Relaxed structures from a DFT study of interstitial Si in HfZrO4 (P21)

They can include metastable forms and reference structures, such as a clean host or a free molecule. Learned potentials proposed many of the starting structures, and made any amorphous part.

A periodic cell (Hf16O64SiZr16, charge +3, atomic moments summing to 0.7 μB), relaxed in r2SCAN:
97
Lattice="-0.0046 0 10.5321 10.0993 0 5.2652 -0.0023 10.1551 5.266" pbc="T T T"
O 2.43 1.116 1.871
Zr 0.969 2.568 2.567
O 2.86 3.263 3.204
O 0.13 1.255 3.892
O 0.177 6.337 3.911
O 0.175 3.818 4.082
O 2.773 0.668 4.545
O 2.863 5.834 4.62
Hf 3.846 2.477 5.068
Hf 1.196 5.078 5.485
O 2.15 3.264 5.862
O 7.348 3.381 6.004
O 5.066 1.242 6.058
O 2.388 8.625 6.188
O 9.983 1.281 6.495
O 4.883 6.392 6.55
O 4.869 3.797 6.72
O 7.331 0.693 7.118
O 2.185 0.841 7.111
O 2.195 5.852 7.163
O 7.255 5.902 7.212
Zr 6.298 2.502 7.614
Zr 1.082 2.552 7.675
Zr 1.15 7.647 7.801
Zr 6.25 7.691 7.789
Zr 8.89 5.095 8.08
Zr 3.901 5.192 8.072
Zr 3.507 9.747 8.079
O 2.752 3.423 8.434
O 7.96 3.247 8.595
O 5.07 1.19 8.699
O 2.923 7.951 8.784
O 7.887 8.44 8.771
O 0.095 1.261 9.12
O 0.253 6.335 9.234
O 5.325 6.386 9.228
O 5.278 3.783 9.307
O 0.265 3.792 9.377
O 0.173 8.858 9.435
O 5.169 8.979 9.37
O 2.722 0.676 9.627
O 7.791 0.809 9.786
Hf 3.81 2.413 9.754
O 2.971 5.708 9.939
O 7.916 5.777 9.872
Hf 8.869 2.556 10.368
Hf 8.986 7.581 10.409
Hf 3.954 7.547 10.487
Hf 1.165 0.004 10.705
Hf 6.188 0.013 10.691
Hf 6.249 5.042 10.728
Hf 1.246 5.091 10.707
Hf 6.392 9.971 10.725
Hf 1.153 10.149 10.742
O 4.766 1.479 11.337
O 2.56 3.171 11.259
O 7.218 3.264 11.288
O 7.32 8.251 11.333
O 2.367 8.502 11.438
O 9.829 1.256 11.728
O 4.897 6.269 11.841
O 9.925 6.367 11.807
O 9.878 3.828 11.936
O 9.897 8.899 11.909
O 4.995 8.798 11.993
O 4.838 3.719 12.213
O 7.137 0.72 12.445
Si 3.689 2.381 12.454
O 7.23 5.729 12.502
O 2.199 5.795 12.475
Zr 1.166 7.57 13.046
Zr 6.431 2.532 13.094
Zr 6.315 7.555 13.105
Zr 3.712 9.911 13.162
Zr 8.968 5.14 13.398
Zr 3.909 5.206 13.441
Zr 8.919 10.107 13.377
O 4.623 1.56 13.711
O 8.028 3.342 13.936
O 7.974 8.321 13.95
O 2.876 8.216 13.995
O 5.272 6.369 14.516
O 0.229 8.888 14.639
O 5.223 8.888 14.648
O 5.241 3.797 14.717
O 7.705 0.948 14.963
O 7.899 5.859 15.126
Hf 8.962 2.569 15.635
Hf 8.922 7.594 15.727
Hf 3.92 7.654 15.725
Hf 6.221 5.083 16.026
O 7.296 8.452 16.576
O 9.954 6.337 17.047
O 9.999 3.827 17.187
O 4.917 8.943 17.242
O 9.947 8.864 17.28
Zr 8.885 10.153 18.587

A periodic cell (Hf16O64SiZr16, charge +4), relaxed in r2SCAN:
97
Lattice="-0.0046 0 10.5321 10.0993 0 5.2652 -0.0023 10.1551 5.266" pbc="T T T"
Zr 1.184 2.557 2.505
Zr 3.882 0.025 2.695
O 2.78 3.259 3.512
O 0.197 1.274 3.807
O 5.196 1.26 3.779
O 0.251 6.324 3.826
O 0.116 3.799 4.093
O 2.801 0.7 4.395
O 2.748 5.973 4.73
Hf 3.782 2.364 5.182
Hf 1.094 5.071 5.486
O 7.373 3.284 6.032
O 2.253 3.385 6.026
O 2.256 8.465 6.019
O 4.949 1.172 6.383
O 4.857 6.323 6.447
O 9.94 1.273 6.452
O 2.28 0.804 6.992
O 5.046 3.755 6.977
O 7.289 0.633 7.075
O 7.3 5.883 7.161
O 2.112 5.769 7.282
Zr 6.4 2.365 7.704
Zr 1.175 2.525 7.68
Zr 1.196 7.605 7.707
Zr 6.242 7.621 7.707
Zr 3.846 5.004 8.032
Zr 8.951 5.105 8.062
O 2.84 3.13 8.598
O 2.89 8.343 8.579
O 7.943 8.378 8.6
O 7.748 3.46 8.743
O 5.237 6.334 9.035
O 0.191 1.244 9.073
O 5.142 1.363 9.062
O 0.172 6.348 9.13
O 5.262 8.909 9.234
O 0.146 3.79 9.316
O 0.19 8.878 9.291
O 2.777 0.513 9.616
O 7.832 0.873 9.659
O 7.974 5.901 9.784
O 4.67 4.076 9.939
O 2.836 5.786 9.934
Hf 3.643 2.146 10.329
Hf 8.966 7.646 10.31
Hf 3.922 7.713 10.275
Hf 8.881 2.55 10.378
Hf 0.964 5.097 10.624
Hf 6.412 5.087 10.642
Hf 6.292 10.086 10.602
Hf 6.286 0.038 10.664
Hf 1.17 10.122 10.661
O 2.427 3.584 11.162
Si 3.66 4.865 11.173
O 7.274 8.311 11.202
O 2.258 8.37 11.224
O 7.176 3.312 11.252
O 4.763 6.211 11.524
O 4.939 1.304 11.67
O 9.922 1.253 11.651
O 9.878 6.36 11.731
O 9.864 3.796 11.939
O 4.912 8.789 11.851
O 9.94 8.889 11.877
O 2.376 1.054 12.104
O 4.71 3.954 12.29
O 7.275 0.822 12.376
O 2.448 5.63 12.368
O 7.168 5.798 12.417
Zr 6.191 2.572 13.03
Zr 1.252 7.629 12.998
Zr 6.277 7.619 13.005
Zr 3.903 10.092 13.186
Zr 8.873 5.093 13.328
Zr 8.971 10.132 13.292
O 2.986 8.233 13.82
O 7.854 3.311 13.911
Zr 3.834 5.054 13.868
O 7.948 8.327 13.864
O 5.295 6.366 14.464
O 0.253 8.859 14.525
O 5.296 8.952 14.536
O 5.139 3.756 14.903
O 7.907 0.756 15.016
O 7.923 5.829 15.108
Hf 8.917 2.485 15.576
Hf 8.924 7.63 15.631
Hf 3.929 7.712 15.657
Hf 1.11 10.113 15.92
Hf 6.3 5.049 16.077
O 7.316 8.469 16.493
O 9.969 6.37 17.021
O 4.907 8.911 17.143
O 10.008 3.815 17.203
O 9.984 8.877 17.175
Zr 8.914 10.148 18.507

A periodic cell (Hf16O64SiZr16, charge +2), relaxed in r2SCAN:
97
Lattice="-0.0046 0 10.5321 10.0993 0 5.2652 -0.0023 10.1551 5.266" pbc="T T T"
O 2.265 0.977 1.996
Zr 0.818 2.573 2.538
Zr 4.002 0.025 2.909
O 2.65 3.402 3.265
O 0.122 1.247 3.898
O 0.179 6.353 3.869
O 5.488 1.166 4.017
O 0.097 3.833 4.1
O 2.878 0.724 4.602
O 8.005 0.669 4.599
O 2.831 5.875 4.57
Hf 3.896 2.472 5.072
Hf 1.165 5.08 5.438
O 2.199 3.278 5.905
O 7.236 3.262 5.915
O 2.242 8.485 6.01
O 4.849 1.252 6.46
O 9.895 1.287 6.483
O 4.85 6.367 6.464
O 4.863 3.81 6.635
O 2.139 0.715 7.169
O 7.226 0.702 7.186
O 2.161 5.829 7.159
O 7.177 5.765 7.18
Zr 1.139 2.537 7.673
Zr 6.262 2.554 7.659
Zr 1.204 7.646 7.743
Zr 6.248 7.627 7.747
Zr 3.884 5.13 8.003
Zr 8.877 5.135 8.068
O 2.853 3.297 8.531
O 7.979 3.215 8.565
O 7.981 8.297 8.606
O 2.88 8.354 8.648
O 5.232 1.248 9.013
O 0.197 1.286 9.115
O 5.226 6.343 9.128
O 0.2 6.35 9.153
O 0.224 3.807 9.325
O 5.29 3.827 9.256
O 0.192 8.882 9.337
O 5.273 8.84 9.359
O 2.84 0.714 9.734
O 7.867 0.739 9.831
O 2.849 5.792 9.81
O 7.876 5.822 9.831
Hf 3.922 2.492 10.005
Hf 8.828 2.537 10.406
Hf 3.867 7.595 10.355
Hf 8.973 7.638 10.368
Hf 1.183 0.043 10.683
Hf 1.14 5.139 10.661
Hf 6.237 5.092 10.682
Hf 1.171 10.143 10.708
Hf 6.288 10.109 10.739
O 7.131 3.271 11.229
O 2.36 3.047 11.335
O 7.299 8.305 11.265
O 2.221 8.376 11.258
O 4.798 1.283 11.582
O 9.873 1.275 11.726
O 4.848 6.31 11.749
O 9.896 6.358 11.746
O 9.88 3.812 11.927
O 4.904 8.84 11.927
O 9.952 8.914 11.935
O 4.62 3.705 11.996
O 2.141 5.802 12.4
O 7.17 0.696 12.461
O 7.179 5.738 12.461
Si 3.44 2.436 12.633
Zr 1.176 7.633 13.001
Zr 6.256 7.603 13.004
Zr 6.178 2.492 13.056
Zr 3.849 10.095 13.244
Zr 8.907 0.004 13.327
Zr 8.908 5.091 13.341
Zr 8.883 10.111 13.342
Zr 3.841 5.27 13.378
O 7.923 3.235 13.865
O 2.923 8.255 13.86
O 7.944 8.309 13.89
O 5.256 6.386 14.437
O 5.147 3.835 14.566
O 0.242 8.914 14.606
O 5.237 8.899 14.596
O 7.903 5.808 15.099
Hf 8.908 2.53 15.57
Hf 8.924 7.621 15.644
Hf 3.881 7.679 15.67
Hf 6.2 5.077 15.948
Hf 6.222 10.127 15.949
O 7.253 8.355 16.502
O 9.892 6.368 17.006
O 9.886 3.863 17.133
O 4.893 8.903 17.227
O 9.925 8.894 17.2

A periodic cell (Hf16O64SiZr16, charge +2), relaxed in r2SCAN:
97
Lattice="-0.0046 0 10.5321 10.0993 0 5.2652 -0.0023 10.1551 5.266" pbc="T T T"
O 2.159 0.764 1.894
Zr 1.211 2.611 2.443
Zr 3.885 0.077 2.738
O 2.885 3.293 3.357
O 0.212 1.322 3.871
O 5.24 1.296 3.851
O 0.108 6.354 3.888
O 0.192 3.842 4.047
O 2.863 0.738 4.54
O 7.892 0.767 4.545
O 2.859 5.879 4.569
Hf 3.878 2.562 5.06
Hf 6.248 0.047 5.401
Hf 1.132 0.129 5.373
Hf 1.175 5.101 5.417
O 2.213 8.397 5.906
O 2.23 3.344 5.967
O 7.297 3.27 5.961
O 4.857 6.364 6.423
O 4.864 1.283 6.466
O 9.906 1.31 6.458
O 4.91 3.803 6.617
O 2.156 0.77 7.11
O 7.197 0.705 7.176
O 2.145 5.828 7.15
O 7.218 5.801 7.153
Zr 6.28 7.656 7.646
Zr 1.18 2.591 7.715
Zr 6.268 2.573 7.703
Zr 1.145 7.65 7.662
Zr 3.851 5.03 7.941
Zr 8.93 0.069 8.047
Zr 8.883 5.066 8.048
Zr 3.855 0.284 8.118
O 2.852 8.394 8.539
O 2.955 3.175 8.552
O 7.953 3.26 8.602
O 7.982 8.334 8.553
O 5.232 6.342 8.969
O 0.187 1.295 9.11
O 0.211 6.402 9.114
O 5.288 1.359 9.169
O 0.241 3.855 9.307
O 5.253 3.861 9.294
O 0.244 8.932 9.317
O 5.289 8.918 9.263
O 2.857 5.775 9.718
O 2.847 0.838 9.841
O 7.925 0.76 9.816
O 7.864 5.86 9.799
Hf 3.927 7.543 9.985
Hf 3.902 2.639 10.389
Hf 8.924 2.587 10.361
Hf 8.852 7.649 10.382
Hf 1.174 0.032 10.686
Hf 6.223 0.043 10.679
Hf 1.192 5.133 10.699
Hf 6.235 5.083 10.657
O 7.249 3.313 11.218
O 2.217 3.366 11.222
O 7.159 8.387 11.218
O 2.423 8.045 11.381
O 4.851 6.415 11.558
O 4.851 1.324 11.726
O 9.894 1.329 11.722
O 9.885 6.387 11.712
O 4.881 3.875 11.926
O 9.927 3.85 11.908
O 9.892 8.925 11.911
O 4.682 8.863 12.025
O 7.195 0.735 12.434
O 7.203 5.814 12.435
O 2.089 5.822 12.507
Si 3.547 7.687 12.65
Zr 6.236 2.596 12.996
Zr 0.865 7.62 13.05
Zr 6.278 7.604 13.05
Zr 8.894 0.07 13.313
Zr 8.934 5.112 13.319
Zr 3.92 5.169 13.367
O 7.965 8.361 13.846
O 2.675 8.581 13.798
O 7.967 3.27 13.858
O 5.44 6.302 14.491
O 5.253 3.815 14.58
O 0.123 8.919 14.608
O 5.168 8.952 14.566
O 7.98 5.822 15.088
Hf 8.97 2.585 15.606
Hf 3.905 7.606 15.615
Hf 8.937 7.653 15.568
Hf 6.275 5.076 15.949
O 7.26 8.389 16.439
O 9.853 6.403 17.003
O 9.956 8.959 17.13
O 9.925 3.857 17.166
O 4.874 8.918 17.169

A periodic cell (Hf16O64SiZr16, charge +1, atomic moments summing to 0.8 μB), relaxed in r2SCAN:
97
Lattice="-0.0046 0 10.5321 10.0993 0 5.2652 -0.0023 10.1551 5.266" pbc="T T T"
O 2.187 0.815 1.887
Zr 1.169 2.58 2.484
Zr 3.869 0.049 2.756
O 2.888 3.188 3.393
O 0.237 1.278 3.857
O 5.228 1.251 3.866
O 0.173 6.342 3.877
O 0.228 3.823 4.077
O 7.894 0.744 4.539
O 2.883 0.678 4.582
O 2.8 5.876 4.607
Hf 3.882 2.485 5.156
Hf 1.178 0.002 5.441
Hf 1.165 5.078 5.481
O 2.21 3.285 5.985
O 7.266 3.261 5.959
O 2.21 8.393 6.007
O 4.891 1.237 6.476
O 9.931 1.291 6.464
O 4.838 6.341 6.502
O 4.866 3.788 6.689
O 2.178 0.733 7.175
O 7.25 0.657 7.164
O 7.158 5.739 7.242
O 2.16 5.775 7.265
Zr 1.192 2.541 7.735
Zr 6.304 2.505 7.691
Zr 1.18 7.618 7.737
Zr 6.211 7.603 7.755
Zr 3.854 0.003 8.089
Zr 8.953 0.02 8.064
Zr 3.893 5.002 8.121
Zr 8.871 5.079 8.131
O 2.94 3.204 8.597
O 8.054 3.165 8.573
O 7.946 8.303 8.605
O 2.871 8.371 8.619
O 5.261 1.231 9.119
O 0.187 1.262 9.129
O 0.074 6.368 9.108
O 5.514 3.688 9.21
O 5.145 6.362 9.179
O 0.152 3.798 9.306
O 0.185 8.888 9.332
O 5.271 8.912 9.299
O 7.938 0.702 9.839
O 2.848 0.779 9.82
O 7.863 5.805 9.847
O 2.607 5.967 9.935
Hf 4.021 2.569 10.294
Hf 3.873 7.791 10.335
Hf 8.95 2.528 10.366
Hf 8.918 7.613 10.357
Hf 1.192 0.012 10.695
Hf 6.172 4.995 10.687
Hf 0.784 5.141 10.668
Hf 6.248 10.137 10.7
Si 3.378 4.997 11.112
O 7.32 3.277 11.239
O 2.259 3.539 11.187
O 7.23 8.329 11.227
O 2.195 8.391 11.279
O 4.885 1.248 11.711
O 9.923 1.273 11.74
O 4.628 6.287 11.697
O 9.884 6.348 11.739
O 9.929 3.812 11.945
O 4.858 8.864 11.92
O 9.915 8.889 11.935
O 5.018 3.721 12.051
O 7.229 0.659 12.442
O 2.127 5.736 12.359
O 7.107 5.798 12.447
Zr 6.289 2.465 13.044
Zr 1.181 7.626 13.022
Zr 6.223 7.628 13.017
Zr 8.827 5.077 13.275
Zr 3.904 4.992 13.57
O 7.948 3.247 13.875
O 2.872 8.335 13.905
O 7.902 8.335 13.873
O 5.276 6.357 14.463
O 0.196 8.885 14.601
O 5.227 8.88 14.599
O 5.262 3.757 14.693
O 7.908 5.783 15.12
Hf 8.905 2.502 15.615
Hf 8.866 7.66 15.617
Hf 3.884 7.627 15.67
Hf 6.217 5.078 16.012
Hf 6.231 10.137 15.956
O 7.206 8.318 16.505
O 9.768 6.403 17.06
O 9.875 3.824 17.182
O 4.856 8.878 17.208
O 9.92 8.89 17.196
Zr 8.936 10.138 18.588

A periodic cell (Hf16O64SiZr16), relaxed in r2SCAN:
97
Lattice="-0.0046 0 10.5321 10.0993 0 5.2652 -0.0023 10.1551 5.266" pbc="T T T"
O 2.133 0.648 1.956
Zr 1.173 2.515 2.445
Zr 3.903 0.081 2.751
O 2.909 3.178 3.316
O 0.222 1.261 3.88
O 5.261 1.312 3.855
O 0.168 6.395 3.934
O 0.239 3.839 4.062
O 7.921 0.753 4.545
O 2.907 0.705 4.582
O 2.84 5.824 4.624
Hf 3.894 2.523 5.117
Hf 1.194 0.023 5.446
Hf 6.279 0.011 5.428
Hf 1.165 5.092 5.475
O 2.199 3.274 5.946
O 7.263 3.267 5.926
O 2.199 8.336 5.966
O 4.884 6.362 6.449
O 9.864 1.25 6.486
O 4.893 1.254 6.451
O 4.877 3.803 6.643
O 7.236 0.652 7.183
O 2.179 0.754 7.188
O 2.186 5.764 7.249
O 7.198 5.757 7.199
Zr 6.308 2.516 7.682
Zr 1.187 2.564 7.728
Zr 6.255 7.634 7.706
Zr 1.219 7.611 7.758
Zr 8.956 0.004 8.069
Zr 3.953 5.029 8.086
Zr 8.932 5.106 8.088
O 2.939 3.227 8.56
O 8.056 3.199 8.561
O 7.971 8.318 8.599
O 2.916 8.423 8.582
O 5.229 1.236 9.103
O 0.193 1.287 9.126
O 5.228 6.417 9.121
O 5.518 3.689 9.176
O 0.149 6.348 9.158
O 0.185 3.836 9.315
O 0.216 8.883 9.339
O 5.308 8.971 9.268
O 2.878 0.688 9.812
O 7.922 0.733 9.822
O 7.927 5.824 9.818
O 2.685 6.153 9.868
Hf 3.889 2.524 10.282
Hf 8.976 2.541 10.338
Hf 3.895 7.868 10.296
Hf 8.958 7.642 10.373
Hf 6.301 4.99 10.615
Hf 1.194 0.024 10.716
Hf 6.229 0.014 10.678
Hf 1.039 5.048 10.783
Si 3.633 5.092 10.843
O 2.011 2.944 11.144
O 7.318 3.264 11.215
O 7.252 8.344 11.216
O 2.245 8.459 11.285
O 4.64 6.291 11.616
O 4.867 1.305 11.71
O 9.92 1.287 11.741
O 9.895 6.357 11.775
O 9.925 3.824 11.935
O 4.904 8.863 11.916
O 9.939 8.875 11.946
O 4.977 3.837 11.958
O 7.21 0.702 12.446
O 7.149 5.789 12.413
O 1.922 5.803 12.636
Zr 6.267 2.549 13.009
Zr 6.277 7.615 13.016
Zr 1.171 7.652 13.038
Zr 8.929 0.013 13.315
Zr 8.898 5.107 13.324
Zr 3.867 10.14 13.317
Zr 3.765 5.035 13.433
O 7.953 3.265 13.869
O 2.907 8.312 13.88
O 7.948 8.318 13.86
O 5.209 6.348 14.358
O 5.226 3.816 14.615
O 0.197 8.928 14.609
O 5.27 8.877 14.583
O 7.867 5.842 15.067
Hf 8.95 2.535 15.613
Hf 3.89 7.629 15.633
Hf 8.932 7.634 15.627
Hf 6.214 5.082 15.954
O 7.252 8.365 16.481
O 9.814 6.368 17.027
O 9.876 3.815 17.183
O 4.868 8.909 17.176
O 9.919 8.903 17.185

A periodic cell (Hf16O64SiZr16, charge -1, atomic moments summing to 0.8 μB), relaxed in r2SCAN:
97
Lattice="-0.0046 0 10.5321 10.0993 0 5.2652 -0.0023 10.1551 5.266" pbc="T T T"
O 2.16 0.72 1.924
Zr 1.219 2.573 2.481
Zr 3.885 0.031 2.793
O 2.916 3.283 3.343
O 0.204 1.333 3.874
O 5.245 1.3 3.87
O 0.181 6.38 3.865
O 0.22 3.819 4.083
O 2.822 5.853 4.55
O 7.932 0.689 4.563
O 2.869 0.774 4.554
Hf 3.899 2.555 5.089
Hf 1.222 0.048 5.44
Hf 1.152 5.112 5.436
Hf 6.239 0.05 5.468
O 7.034 2.872 5.888
O 2.208 3.286 5.936
O 2.204 8.391 5.95
O 4.792 1.264 6.503
O 9.904 1.315 6.463
O 4.759 6.399 6.509
O 4.818 3.831 6.649
O 2.174 0.677 7.199
O 2.141 5.786 7.201
O 7.156 0.644 7.258
O 6.988 5.825 7.334
Zr 6.21 2.532 7.725
Zr 1.244 2.551 7.688
Zr 1.197 7.666 7.71
Zr 6.232 7.654 7.768
Zr 8.942 0.106 8.029
Zr 3.895 0.017 8.079
Zr 3.873 5.13 8.095
Zr 8.843 5.039 8.183
O 3.004 3.214 8.563
O 7.955 3.187 8.599
O 2.918 8.343 8.601
O 7.963 8.341 8.614
O 0.176 1.277 9.125
O 0.209 6.467 9.139
O 5.262 1.276 9.16
O 0.467 3.741 9.165
O 5.205 6.411 9.198
O 5.283 3.862 9.332
O 0.259 9.008 9.272
O 5.247 8.944 9.357
O 2.865 0.751 9.835
O 2.861 5.843 9.822
O 7.957 0.725 9.87
O 7.862 5.883 9.894
Hf 3.914 2.569 10.347
Hf 8.948 2.558 10.391
Hf 3.895 7.657 10.376
Hf 8.932 7.653 10.373
Hf 1.19 5.032 10.617
Hf 1.165 0.045 10.687
Hf 6.237 0.044 10.721
Hf 6.216 5.12 10.745
O 2.264 3.292 11.218
O 7.242 3.296 11.218
O 2.195 8.376 11.218
O 7.242 8.364 11.241
O 9.934 1.292 11.733
O 9.922 6.397 11.739
O 4.862 1.311 11.751
O 4.84 6.379 11.774
O 4.869 3.847 11.935
O 9.913 3.842 11.91
O 9.917 8.936 11.916
O 4.88 8.889 11.958
O 2.091 5.811 12.424
O 7.22 0.774 12.465
O 7.219 5.783 12.525
Zr 6.235 2.591 12.996
Zr 1.197 7.634 13.012
Zr 6.271 7.625 13.032
Zr 8.916 0.023 13.339
Zr 3.833 5.124 13.325
Zr 9 5.069 13.418
O 7.992 3.238 13.838
O 7.966 8.452 13.85
O 2.886 8.327 13.861
O 5.19 6.365 14.418
O 5.245 3.832 14.562
O 0.213 8.911 14.589
O 5.254 8.9 14.617
O 7.757 6.213 15.123
Hf 8.907 2.565 15.587
Hf 3.873 7.647 15.636
Hf 8.95 7.903 15.568
Hf 6.073 5.055 16.019
Si 8.611 5.13 16.165
O 7.289 8.484 16.553
O 9.713 6.358 16.894
O 10.031 3.815 17.206
O 4.87 8.927 17.197
O 9.949 8.914 17.186

A periodic cell (Hf16O64SiZr16, charge -2), relaxed in r2SCAN:
97
Lattice="-0.0046 0 10.5321 10.0993 0 5.2652 -0.0023 10.1551 5.266" pbc="T T T"
Si 1.57 0.248 1.817
Zr 1.085 2.629 2.458
O 2.75 3.455 3.518
O 0.191 6.319 3.846
O 5.248 1.263 3.89
O 0.231 1.374 4.102
O 0.111 3.858 4.095
O 2.879 0.669 4.631
O 7.892 0.737 4.562
O 2.883 5.824 4.556
Hf 3.834 2.537 5.064
Hf 1.195 5.098 5.427
Hf 1.131 0.047 5.462
O 2.116 7.999 5.794
O 7.212 3.277 5.941
O 2.18 3.233 6.026
O 4.82 1.275 6.449
O 4.837 6.309 6.452
O 4.857 3.783 6.688
O 9.356 1.649 6.809
O 7.084 0.581 7.217
O 2.128 5.694 7.217
O 7.182 5.774 7.18
O 2.112 0.67 7.263
Zr 6.258 2.521 7.735
Zr 6.19 7.595 7.716
Zr 1.195 7.702 7.679
Zr 1.168 2.567 7.768
Zr 3.97 0.067 7.995
Zr 9.023 0.078 8.054
Zr 3.836 5.036 8.093
Zr 8.891 5.102 8.082
Zr 3.9 10.032 8.132
O 3.01 8.089 8.574
O 7.838 8.315 8.592
O 2.886 3.195 8.655
O 7.881 3.306 8.656
O 5.308 1.265 9.086
O 5.243 6.301 9.124
O 0.17 6.378 9.103
O 0.215 1.199 9.218
O 0.191 3.809 9.314
O 5.25 8.848 9.347
O 0.175 8.902 9.331
O 5.198 3.778 9.399
O 3.04 0.76 9.798
O 7.935 0.766 9.83
O 7.871 5.811 9.848
O 2.865 5.765 9.856
Hf 8.929 2.574 10.404
Hf 3.869 7.555 10.367
Hf 8.877 7.594 10.36
Hf 3.822 2.528 10.496
Hf 6.204 5.042 10.703
Hf 1.131 5.127 10.671
Hf 6.227 10.151 10.711
O 2.156 3.43 11.231
O 2.172 8.342 11.199
O 7.181 8.302 11.191
O 7.242 3.298 11.274
O 5.06 1.284 11.625
O 4.86 6.313 11.725
O 9.895 6.349 11.718
O 9.812 8.901 11.779
O 9.852 1.307 11.856
O 9.917 3.826 11.938
O 4.815 8.851 11.918
O 4.837 3.777 12
O 7.201 0.649 12.447
O 2.158 5.87 12.426
O 7.207 5.791 12.456
O 2.825 1.459 12.568
Zr 1.113 7.605 12.878
Zr 6.221 2.508 13.003
Zr 6.244 7.627 12.971
Zr 8.863 0.014 13.321
Zr 3.82 5.064 13.345
Zr 8.913 5.091 13.312
O 7.93 8.322 13.847
O 7.93 3.242 13.859
O 2.723 8.514 13.959
O 5.224 6.345 14.373
O 0.017 8.733 14.369
O 5.217 8.88 14.53
O 5.217 3.798 14.6
O 7.889 5.797 15.091
Hf 1.459 9.778 15.279
Hf 8.913 2.538 15.646
Hf 3.929 7.557 15.611
Hf 8.888 7.644 15.574
Hf 6.254 10.149 15.89
Hf 6.219 5.043 15.964
O 7.195 8.311 16.46
O 9.864 6.423 16.976
O 4.815 8.863 17.142
O 9.851 8.931 17.114
O 9.891 3.971 17.158

A periodic cell (Hf16O64SiZr16, charge -3, atomic moments summing to 0.7 μB), relaxed in r2SCAN:
97
Lattice="-0.0046 0 10.5321 10.0993 0 5.2652 -0.0023 10.1551 5.266" pbc="T T T"
O 2.093 0.694 1.935
Zr 1.183 2.569 2.433
Zr 3.895 0.011 2.742
O 2.896 3.259 3.31
O 0.192 1.288 3.848
O 5.242 1.27 3.806
O 0.17 6.362 3.867
O 0.19 3.857 3.996
O 2.812 0.737 4.536
O 7.875 0.951 4.666
Hf 3.902 2.507 5.074
Hf 1.185 5.092 5.398
O 2.213 3.29 5.904
O 7.186 3.272 5.921
O 2.243 8.411 5.973
O 4.886 1.251 6.375
O 9.873 1.339 6.452
O 4.812 3.803 6.621
O 4.703 6.338 6.554
O 2.183 0.762 7.13
O 2.128 5.774 7.14
O 7.202 0.744 7.182
O 7.005 5.479 7.323
Zr 1.183 2.541 7.694
Zr 6.236 2.589 7.691
Zr 1.174 7.627 7.694
Zr 6.38 7.514 7.819
Zr 3.884 0.072 8.041
Zr 8.901 5.176 7.983
Zr 8.9 0.095 8.063
Zr 3.848 5.102 8.057
O 2.85 3.287 8.581
O 7.969 3.281 8.567
O 2.843 8.312 8.582
O 5.101 1.4 8.981
O 0.282 6.217 9.003
O 0.203 1.3 9.143
O 5.181 6.385 9.188
O 7.545 8.853 9.157
O 0.198 3.798 9.255
O 5.24 3.862 9.308
O 0.148 8.827 9.305
O 5.077 8.927 9.399
O 7.791 6.02 9.739
O 2.803 0.752 9.804
O 7.887 0.88 9.794
O 2.844 5.831 9.814
Hf 3.892 2.511 10.321
Hf 8.913 2.591 10.319
Hf 3.808 7.651 10.351
Hf 8.888 7.683 10.379
Hf 1.18 5.055 10.627
Hf 6.308 10.056 10.643
Hf 1.139 0.049 10.696
Hf 6.163 5.155 10.68
Hf 1.141 10.142 10.687
O 2.174 3.246 11.197
O 7.297 3.452 11.201
O 2.163 8.365 11.243
O 7.29 8.351 11.488
O 9.89 1.304 11.681
O 9.871 6.354 11.659
O 4.669 1.365 11.806
O 9.964 3.811 11.848
O 4.777 6.398 11.76
O 4.847 3.877 11.867
O 4.838 8.902 11.95
O 9.886 8.914 11.981
O 7.129 0.832 12.324
O 0.028 9.052 12.294
O 2.16 5.749 12.438
O 7.102 5.805 12.453
Zr 6.146 2.558 12.909
Zr 6.117 7.653 13.019
Zr 1.278 7.576 13.092
Zr 8.857 4.994 13.177
Zr 3.859 5.085 13.334
Zr 8.715 0.241 13.442
O 7.988 3.065 13.726
O 2.91 8.356 13.896
O 7.65 8.659 14.083
O 5.187 6.352 14.42
O 5.238 3.829 14.568
O 5.193 8.957 14.62
O 0.131 8.885 14.714
O 2.808 5.9 15.046
O 7.972 5.361 15.057
Hf 8.787 7.271 15.098
Hf 8.895 2.672 15.613
Hf 3.937 7.674 15.692
Hf 6.173 5.134 16.004
Hf 6.726 9.62 15.981
O 6.838 7.419 16.184
O 9.992 6.35 16.859
O 9.899 3.859 17.159
O 5.046 8.894 17.244
Si 8.599 8.263 17.252
